Relaxed point defects in AsTa3O10 (P1)

Each is one defect in a periodic cell, named by the atoms that it adds and removes. Nearby atoms may have rearranged, and its site needn't be the most stable one. Unless it was free, the lattice is the bulk crystal's, which may come from another functional.

One O vacancy (As6O59Ta18), relaxed in r2SCAN:
83
Lattice="7.2022 -4.8664 5.2294 -2.18 -8.4844 -5.231 -1.9384 -16.0363 -20.8697" pbc="T T T"
O -2.616 -23.547 -22.931
Ta 0.486 -26.526 -22.282
Ta -1.147 -22.126 -22.292
O -2.638 -20.986 -21.548
O -0.833 -22.914 -20.657
O -2.577 -18.461 -20.649
Ta -2.477 -20.089 -19.679
O -0.605 -20.066 -19.58
O 0.892 -24.702 -19.522
As 2.079 -23.332 -19.336
O 2.947 -26.676 -18.452
O -0.45 -17.778 -18.476
O 1.042 -22.256 -18.355
O 2.852 -23.963 -17.742
O 1.243 -19.512 -17.718
Ta 4.33 -22.555 -17.133
O -2.797 -16.792 -17.11
Ta -0.897 -16.906 -16.908
Ta 0.815 -21.349 -16.74
O 1.131 -16.972 -16.356
O 2.838 -21.423 -16.282
O -0.987 -18.462 -15.796
O 2.963 -18.938 -15.463
O 0.729 -20.273 -14.995
O -0.872 -15.867 -15.015
Ta 1.212 -16.115 -14.475
Ta 3.101 -20.567 -14.44
O 4.958 -20.502 -14.326
As -2.161 -14.823 -14.182
O 0.738 -17.954 -13.797
O -0.823 -13.496 -13.786
O 2.592 -19.705 -12.883
O 0.939 -15.364 -12.813
O -0.726 -10.859 -12.805
O -1.649 -15.547 -12.503
Ta 1.497 -18.447 -11.902
Ta -0.182 -14.114 -11.861
O 2.844 -17.181 -11.772
O 1.111 -12.757 -11.801
Ta 4.74 -17.37 -11.586
O -1.627 -13.013 -11.171
O 4.644 -18.923 -10.509
O 2.91 -14.446 -10.428
O 0.107 -14.909 -10.205
O -1.556 -10.401 -10.187
O 4.672 -16.286 -9.761
Ta -1.598 -12.128 -9.277
O 0.34 -12.024 -9.159
O 2.044 -16.511 -9.129
As 1.586 -10.761 -9.068
As 3.365 -15.281 -8.949
O 4.641 -13.887 -8.515
O 3.911 -18.658 -8.024
O 0.495 -9.749 -8.021
O 2.194 -14.224 -7.927
O 3.869 -15.947 -7.271
O 2.166 -11.428 -7.312
Ta 5.292 -14.564 -6.612
Ta 1.881 -13.073 -6.514
O -1.747 -8.828 -6.539
Ta 0.127 -8.918 -6.385
O 2.167 -8.924 -5.885
O 3.713 -13.5 -5.822
O 0.115 -10.522 -5.309
O 3.899 -10.899 -5.108
O 1.772 -12.395 -4.555
O 0.135 -7.884 -4.539
Ta 4.049 -12.499 -3.972
Ta 2.35 -8.075 -4.009
O 5.919 -12.451 -3.931
As -1.165 -6.84 -3.768
O 1.788 -9.934 -3.346
O 0.155 -5.514 -3.333
O 3.59 -14.194 -3.21
O 3.64 -11.603 -2.421
O 1.942 -7.314 -2.369
O 0.242 -2.896 -2.371
O 3.779 -9.175 -1.307
O 2.181 -4.829 -1.305
Ta 5.685 -9.385 -1.115
O 5.613 -10.998 -0.094
O 5.895 -8.447 0.576
As 2.665 -2.816 1.466
